Relaxed crystal structures

Al2Ge2TeSe (R3m), relaxed in r2SCAN+rVV10:
{"group": "R3m", "cell": {"a": 3.959, "c": 34.657}, "sites": [["Al", "3a", 0, 0, 0.7503], ["Al", "3a", 0, 0, 0.251], ["Ge", "3a", 0, 0, 0.6796], ["Ge", "3a", 0, 0, 0.3216], ["Te", "3a", 0, 0, 0.1214], ["Se", "3a", 0, 0, 0.8883]]}

AlGeSiTe (P-3m1), relaxed in r2SCAN+rVV10:
{"group": "P-3m1", "cell": {"a": 3.991, "c": 15.056}, "sites": [["Ge", "2c", 0, 0, 0.0816], ["Si", "2d", "1/3", "2/3", 0.133], ["Al", "2d", "1/3", "2/3", 0.2945], ["Te", "2d", "1/3", "2/3", 0.6195]]}

LiGeTe2 (P2/m), relaxed in r2SCAN+rVV10:
{"group": "P2/m", "cell": {"a": 7.236, "b": 4.095, "c": 7.545, "beta": 93.74}, "sites": [["Li", "1e", 0.5, 0.5, 0], ["Li", "1h", 0.5, 0.5, 0.5], ["Ge", "2m", 0.0282, 0, 0.162], ["Te", "2m", 0.3704, 0, 0.2545], ["Te", "2n", 0.8313, 0.5, 0.2655]]}

LiGeTe2 (P2/m), relaxed in r2SCAN+rVV10:
{"group": "P2/m", "cell": {"a": 7.253, "b": 4.041, "c": 8.184, "beta": 110.45}, "sites": [["Li", "1e", 0.5, 0.5, 0], ["Li", "1f", 0, 0.5, 0.5], ["Ge", "2m", 0.0402, 0, 0.1571], ["Te", "2m", 0.7478, 0, 0.2557], ["Te", "2n", 0.2862, 0.5, 0.2756]]}
